Relaxed crystal structures

VWSb (P4/nmm), relaxed in r2SCAN:
{"group": "P4/nmm", "origin": 2, "cell": {"a": 3.199, "c": 11.12}, "sites": [["W", "2c", 0.25, 0.25, 0.0723], ["V", "2c", 0.25, 0.25, 0.8055], ["Sb", "2c", 0.25, 0.25, 0.3479]]}

VW3Hg (P4/nmm), relaxed in r2SCAN:
{"group": "P4/nmm", "origin": 2, "cell": {"a": 3.17, "c": 16.519}, "sites": [["W", "2c", 0.25, 0.25, 0.0478], ["W", "2c", 0.25, 0.25, 0.8566], ["W", "2c", 0.25, 0.25, 0.2392], ["V", "2c", 0.25, 0.25, 0.6746], ["Hg", "2c", 0.25, 0.25, 0.4354]]}

VW6Tl (P4/nmm), relaxed in r2SCAN:
{"group": "P4/nmm", "origin": 2, "cell": {"a": 3.165, "c": 27.203}, "sites": [["W", "2c", 0.25, 0.25, 0.0293], ["W", "2c", 0.25, 0.25, 0.9125], ["W", "2c", 0.25, 0.25, 0.1459], ["W", "2c", 0.25, 0.25, 0.796], ["W", "2c", 0.25, 0.25, 0.2622], ["W", "2c", 0.25, 0.25, 0.6794], ["V", "2c", 0.25, 0.25, 0.3732], ["Tl", "2c", 0.25, 0.25, 0.5539]]}

VWSb (I4/mmm), relaxed in r2SCAN:
{"group": "I4/mmm", "cell": {"a": 3.203, "c": 22.894}, "sites": [["Sb", "4e", 0, 0, 0.0816], ["V", "4e", 0, 0, 0.3446], ["W", "4e", 0, 0, 0.2148]]}

VWSn (Cmcm), relaxed in r2SCAN:
{"group": "Cmcm", "cell": {"a": 3.129, "b": 22.178, "c": 3.175}, "sites": [["Sn", "4c", 0, 0.0661, 0.25], ["V", "4c", 0, 0.3502, 0.25], ["W", "4c", 0, 0.214, 0.25]]}

VW5Sn (I4/mmm), relaxed in r2SCAN:
{"group": "I4/mmm", "cell": {"a": 3.17, "c": 46.844}, "sites": [["Sn", "4e", 0, 0, 0.0308], ["V", "4e", 0, 0, 0.4326], ["W", "4e", 0, 0, 0.098], ["W", "4e", 0, 0, 0.3683], ["W", "4e", 0, 0, 0.1655], ["W", "4e", 0, 0, 0.3008], ["W", "4e", 0, 0, 0.2331]]}

W2Sb (I4/mmm), relaxed in r2SCAN:
{"group": "I4/mmm", "cell": {"a": 3.208, "c": 25.555}, "sites": [["Sb", "4e", 0, 0, 0.0888], ["W", "4e", 0, 0, 0.3379], ["W", "4e", 0, 0, 0.2176]]}

V2Sb (I4/mmm), relaxed in r2SCAN:
{"group": "I4/mmm", "cell": {"a": 3.186, "c": 22.811}, "sites": [["Sb", "4e", 0, 0, 0.0854], ["V", "4e", 0, 0, 0.3378], ["V", "4e", 0, 0, 0.2184]]}

W2Pb (I4/mmm), relaxed in r2SCAN:
{"group": "I4/mmm", "cell": {"a": 3.238, "c": 23.487}, "sites": [["Pb", "4e", 0, 0, 0.0698], ["W", "4e", 0, 0, 0.3439], ["W", "4e", 0, 0, 0.2145]]}

VW11Pb (I4/mmm), relaxed in r2SCAN:
{"group": "I4/mmm", "cell": {"a": 3.163, "c": 86.943}, "sites": [["Pb", "4e", 0, 0, 0.0191], ["W", "4e", 0, 0, 0.4567], ["W", "4e", 0, 0, 0.0602], ["W", "4e", 0, 0, 0.4212], ["W", "4e", 0, 0, 0.0967], ["W", "4e", 0, 0, 0.385], ["W", "4e", 0, 0, 0.1333], ["W", "4e", 0, 0, 0.3486], ["V", "4e", 0, 0, 0.1689], ["W", "4e", 0, 0, 0.3137], ["W", "4e", 0, 0, 0.2044], ["W", "4e", 0, 0, 0.2773], ["W", "4e", 0, 0, 0.2409]]}

VW12Pb (I4/mmm), relaxed in r2SCAN:
{"group": "I4/mmm", "cell": {"a": 3.166, "c": 92.954}, "sites": [["Pb", "4e", 0, 0, 0.0175], ["W", "4e", 0, 0, 0.4601], ["W", "4e", 0, 0, 0.0554], ["V", "4e", 0, 0, 0.428], ["W", "4e", 0, 0, 0.0882], ["W", "4e", 0, 0, 0.395], ["W", "4e", 0, 0, 0.1221], ["W", "4e", 0, 0, 0.3609], ["W", "4e", 0, 0, 0.1562], ["W", "4e", 0, 0, 0.3268], ["W", "4e", 0, 0, 0.1903], ["W", "4e", 0, 0, 0.2926], ["W", "4e", 0, 0, 0.2244], ["W", "4e", 0, 0, 0.2585]]}

VW12Pb (P4/nmm), relaxed in r2SCAN:
{"group": "P4/nmm", "origin": 2, "cell": {"a": 3.166, "c": 93.645}, "sites": [["Pb", "2c", 0.25, 0.25, 0.0165], ["Pb", "2c", 0.25, 0.25, 0.0507], ["V", "2c", 0.25, 0.25, 0.9281], ["W", "2c", 0.25, 0.25, 0.087], ["W", "2c", 0.25, 0.25, 0.896], ["W", "2c", 0.25, 0.25, 0.1209], ["W", "2c", 0.25, 0.25, 0.8622], ["W", "2c", 0.25, 0.25, 0.1547], ["W", "2c", 0.25, 0.25, 0.8284], ["W", "2c", 0.25, 0.25, 0.1886], ["W", "2c", 0.25, 0.25, 0.7945], ["W", "2c", 0.25, 0.25, 0.2225], ["W", "2c", 0.25, 0.25, 0.7606], ["W", "2c", 0.25, 0.25, 0.2563], ["W", "2c", 0.25, 0.25, 0.7268], ["W", "2c", 0.25, 0.25, 0.2902], ["W", "2c", 0.25, 0.25, 0.6929], ["W", "2c", 0.25, 0.25, 0.3241], ["W", "2c", 0.25, 0.25, 0.6592], ["V", "2c", 0.25, 0.25, 0.357], ["W", "2c", 0.25, 0.25, 0.6268], ["W", "2c", 0.25, 0.25, 0.3899], ["W", "2c", 0.25, 0.25, 0.5931], ["W", "2c", 0.25, 0.25, 0.4238], ["W", "2c", 0.25, 0.25, 0.5593], ["W", "2c", 0.25, 0.25, 0.4577], ["W", "2c", 0.25, 0.25, 0.5254], ["W", "2c", 0.25, 0.25, 0.4915]]}
